Relaxed surfaces of HgZnRh4Te2 (P4mm)

Miller indices refer to the conventional cell with roughly a = 4.1 Å, c = 9.8 Å. A slab's termination, or an adsorbate's site, needn't be the most stable one. Unless it was free, the lattice is the bulk crystal's, which may come from another functional.

A (001) slab (1 Hg, 4 Rh, 2 Te and 1 Zn atoms), relaxed in RPBE with the first 4 atoms held:
8
Lattice="4.0567 0 0 0 4.0567 0 0 0 21.4057" pbc="T T F"
Te 2.028 2.028 5.888
Rh 2.028 0 7.47
Rh 0 2.028 7.47
Hg 0 0 9.374
Zn 2.028 2.028 9.655
Rh 2.028 0 11.41
Rh 0 2.028 11.41
Te 0 0 13.02

A (001) slab with H added as an adsorbate (1 H, 4 Hg, 16 Rh, 8 Te and 4 Zn atoms), relaxed in RPBE with the first 16 atoms held:
33
Lattice="8.1133 0 0 0 8.1133 0 0 0 21.4057" pbc="T T F"
Te 2.028 2.028 5.888
Te 6.085 2.028 5.888
Te 2.028 6.085 5.888
Te 6.085 6.085 5.888
Rh 2.028 0 7.47
Rh 6.085 0 7.47
Rh 0 2.028 7.47
Rh 4.057 2.028 7.47
Rh 2.028 4.057 7.47
Rh 6.085 4.057 7.47
Rh 0 6.085 7.47
Rh 4.057 6.085 7.47
Hg 0 0 9.374
Hg 4.057 0 9.374
Hg 0 4.057 9.374
Hg 4.057 4.057 9.374
Zn 2.028 2.028 9.486
Zn 6.085 2.028 9.659
Zn 2.028 6.085 9.659
Zn 6.085 6.085 9.651
Rh 2.028 0.031 11.436
Rh 6.085 0.012 11.401
Rh 0.031 2.028 11.436
Rh 4.026 2.028 11.436
Rh 2.028 4.026 11.436
Rh 6.085 4.045 11.401
Rh 0.012 6.085 11.401
Rh 4.045 6.085 11.401
H 2.028 2.028 11.588
Te 4.085 4.085 13.033
Te 8.085 4.085 13.033
Te 4.085 8.085 13.033
Te 8.085 8.085 13.033

A (001) slab with H added as an adsorbate (1 H, 4 Hg, 16 Rh, 8 Te and 4 Zn atoms), relaxed in RPBE with the first 16 atoms held:
33
Lattice="8.1133 0 0 0 8.1133 0 0 0 21.4057" pbc="T T F"
Te 0 0 5.888
Te 4.057 0 5.888
Te 0 4.057 5.888
Te 4.057 4.057 5.888
Rh 2.028 0 7.499
Rh 6.085 0 7.499
Rh 0 2.028 7.499
Rh 4.057 2.028 7.499
Rh 2.028 4.057 7.499
Rh 6.085 4.057 7.499
Rh 0 6.085 7.499
Rh 4.057 6.085 7.499
Zn 2.028 2.028 9.265
Zn 6.085 2.028 9.265
Zn 2.028 6.085 9.265
Zn 6.085 6.085 9.265
Hg 0 0 9.468
Hg 4.057 4.057 9.54
Hg 4.057 0 9.556
Hg 0 4.057 9.556
Rh 4.057 2.023 11.443
Rh 2.023 4.057 11.443
Rh 6.091 4.057 11.443
Rh 4.057 6.091 11.443
Rh 1.996 0 11.489
Rh 6.117 0 11.489
Rh 0 1.996 11.489
Rh 0 6.117 11.489
H 0 0 11.774
Te 2.062 2.062 13.052
Te 6.051 2.062 13.052
Te 2.062 6.051 13.052
Te 6.051 6.051 13.052

A (001) slab with O2H added as an adsorbate (1 H, 4 Hg, 2 O, 16 Rh, 8 Te and 4 Zn atoms), relaxed in RPBE with the first 16 atoms held:
35
Lattice="8.1133 0 0 0 8.1133 0 0 0 21.4057" pbc="T T F"
Te 0 0 5.888
Te 4.057 0 5.888
Te 0 4.057 5.888
Te 4.057 4.057 5.888
Rh 2.028 0 7.499
Rh 6.085 0 7.499
Rh 0 2.028 7.499
Rh 4.057 2.028 7.499
Rh 2.028 4.057 7.499
Rh 6.085 4.057 7.499
Rh 0 6.085 7.499
Rh 4.057 6.085 7.499
Zn 2.028 2.028 9.265
Zn 6.085 2.028 9.265
Zn 2.028 6.085 9.265
Zn 6.085 6.085 9.265
Hg 4.05 0 9.545
Hg 0.005 4.065 9.547
Hg 4.052 4.055 9.546
Hg 0.007 8.107 9.549
Rh -0.001 2.03 11.426
Rh 4.034 2.027 11.438
Rh 6.081 4.058 11.446
Rh 4.047 6.083 11.443
Rh 6.077 8.111 11.441
Rh 2.032 0.027 11.474
Rh 2.03 4.034 11.469
Rh 8.104 6.088 11.458
Te 6.083 2.024 13.019
Te 2.027 6.085 13.029
Te 6.069 6.086 13.033
Te 1.965 2.038 13.095
O 0.326 2.318 14.79
O 0.671 1.717 16.06
H 0.874 2.508 16.597

A (001) slab with O2H added as an adsorbate (1 H, 4 Hg, 2 O, 16 Rh, 8 Te and 4 Zn atoms), relaxed in RPBE with the first 16 atoms held:
35
Lattice="8.1133 0 0 0 8.1133 0 0 0 21.4057" pbc="T T F"
Te 2.028 2.028 5.888
Te 6.085 2.028 5.888
Te 2.028 6.085 5.888
Te 6.085 6.085 5.888
Rh 2.028 0 7.47
Rh 6.085 0 7.47
Rh 0 2.028 7.47
Rh 4.057 2.028 7.47
Rh 2.028 4.057 7.47
Rh 6.085 4.057 7.47
Rh 0 6.085 7.47
Rh 4.057 6.085 7.47
Hg 0 0 9.374
Hg 4.057 0 9.374
Hg 0 4.057 9.374
Hg 4.057 4.057 9.374
Zn 2.032 2.028 9.667
Zn 6.082 2.025 9.673
Zn 2.025 6.085 9.673
Zn 6.089 6.089 9.669
Rh 2.024 0.002 11.422
Rh 0.002 2.027 11.406
Rh 4.06 2.033 11.42
Rh 2.032 4.059 11.417
Rh 6.089 4.063 11.415
Rh 4.061 6.088 11.416
Rh 8.112 6.099 11.425
Rh 6.103 8.111 11.432
Te 4.057 0.002 13.028
Te 0.005 4.051 13.027
Te 4.061 4.063 13.032
Te 0.041 0.055 13.079
O 1.033 1.428 14.754
O 0.477 1.202 16.062
H 1.178 0.667 16.485

A (001) slab with O2H added as an adsorbate (1 H, 4 Hg, 2 O, 16 Rh, 8 Te and 4 Zn atoms), relaxed in RPBE with the first 16 atoms held:
35
Lattice="8.1133 0 0 0 8.1133 0 0 0 21.4057" pbc="T T F"
Te 0 0 5.888
Te 4.057 0 5.888
Te 0 4.057 5.888
Te 4.057 4.057 5.888
Rh 2.028 0 7.499
Rh 6.085 0 7.499
Rh 0 2.028 7.499
Rh 4.057 2.028 7.499
Rh 2.028 4.057 7.499
Rh 6.085 4.057 7.499
Rh 0 6.085 7.499
Rh 4.057 6.085 7.499
Zn 2.028 2.028 9.265
Zn 6.085 2.028 9.265
Zn 2.028 6.085 9.265
Zn 6.085 6.085 9.265
Hg 4.062 0.006 9.548
Hg 8.107 0.003 9.544
Hg 4.053 4.05 9.546
Hg 0.004 4.054 9.548
Rh 2.026 0.004 11.426
Rh 6.082 4.05 11.443
Rh 4.054 6.077 11.441
Rh 8.105 6.082 11.444
Rh 0.014 2.027 11.46
Rh 4.023 2.035 11.47
Rh 2.034 4.031 11.454
Rh 6.081 8.103 11.453
Te 6.081 2.024 13.024
Te 2.022 6.089 13.018
Te 6.078 6.072 13.033
Te 1.986 1.959 13.105
O 1.154 0.497 14.753
O 1.745 0.763 16.048
H 0.997 1.182 16.516
